Relaxed crystal structures

LiBa2In3 (Cm), relaxed in r2SCAN+rVV10:
{"group": "Cm", "cell": {"a": 12.037, "b": 5.144, "c": 8.471, "beta": 132.65}, "sites": [["Li", "2a", 0, 0, 0], ["Ba", "2a", 0.2894, 0, 0.9661], ["Ba", "2a", 0.3836, 0, 0.563], ["In", "2a", 0.6672, 0, 0.1564], ["In", "2a", 0.6723, 0, 0.5311], ["In", "2a", 0.9935, 0, 0.3701]]}

Ba3HgIn (Cmcm), relaxed in r2SCAN+rVV10:
{"group": "Cmcm", "cell": {"a": 5.994, "b": 23.383, "c": 5.991}, "sites": [["Ba", "4c", 0, 0.0778, 0.25], ["Ba", "4c", 0, 0.2493, 0.25], ["Ba", "4c", 0, 0.4198, 0.25], ["Hg", "4c", 0, 0.6594, 0.25], ["In", "4c", 0, 0.8401, 0.25]]}

Ba3HgIn (Pmc21), relaxed in r2SCAN+rVV10:
{"group": "Pmc2_1", "cell": {"a": 4.584, "b": 9.436, "c": 9.693}, "sites": [["Ba", "2a", 0, 0.7417, 0], ["Ba", "2b", 0.5, 0.9138, 0.6689], ["Ba", "2b", 0.5, 0.6067, 0.3453], ["Hg", "2a", 0, 0.1138, 0.883], ["In", "2a", 0, 0.383, 0.1399]]}

Ba3Cd2In3 (Cmcm), relaxed in r2SCAN+rVV10:
{"group": "Cmcm", "cell": {"a": 5.216, "b": 12.039, "c": 17.189}, "sites": [["Ba", "4c", 0, 0.1061, 0.25], ["Ba", "8f", 0, 0.3973, 0.107], ["Cd", "8f", 0, 0.3013, 0.5964], ["In", "4c", 0, 0.8091, 0.25], ["In", "8f", 0, 0.112, 0.0365]]}

BaZnIn (C2/m), relaxed in r2SCAN+rVV10:
{"group": "C2/m", "cell": {"a": 11.489, "b": 5.028, "c": 8.388, "beta": 135.15}, "sites": [["Ba", "4i", 0.0643, 0, 0.3133], ["Zn", "4i", 0.3517, 0, 0.2823], ["In", "4i", 0.3297, 0, 0.9092]]}

BaZnIn (Pnma), relaxed in r2SCAN+rVV10:
{"group": "Pnma", "cell": {"a": 8.489, "b": 5.076, "c": 7.841}, "sites": [["Ba", "4c", -0.0138, 0.25, 0.681], ["Zn", "4c", 0.168, 0.25, 0.0872], ["In", "4c", 0.8256, 0.25, 0.0965]]}
